Relaxed crystal structures

NpSc2Hf2Pt5 (Cmcm), relaxed in r2SCAN:
{"group": "Cmcm", "cell": {"a": 17.289, "b": 10.266, "c": 4.368}, "sites": [["Np", "4c", 0, 0.1341, 0.25], ["Sc", "8g", 0.2075, 0.1422, 0.25], ["Hf", "8g", 0.3998, 0.1407, 0.25], ["Pt", "4c", 0, 0.4105, 0.25], ["Pt", "8g", 0.1933, 0.4102, 0.25], ["Pt", "8g", 0.3854, 0.4032, 0.25]]}

Lu2NpSc2Pt5 (Cmcm), relaxed in PBEsol:
{"group": "Cmcm", "cell": {"a": 17.602, "b": 10.207, "c": 4.354}, "sites": [["Np", "4c", 0, 0.1379, 0.25], ["Sc", "8g", 0.2002, 0.145, 0.25], ["Lu", "8g", 0.3948, 0.1357, 0.25], ["Pt", "4c", 0, 0.4107, 0.25], ["Pt", "8g", 0.2098, 0.4106, 0.25], ["Pt", "8g", 0.3936, 0.4099, 0.25]]}
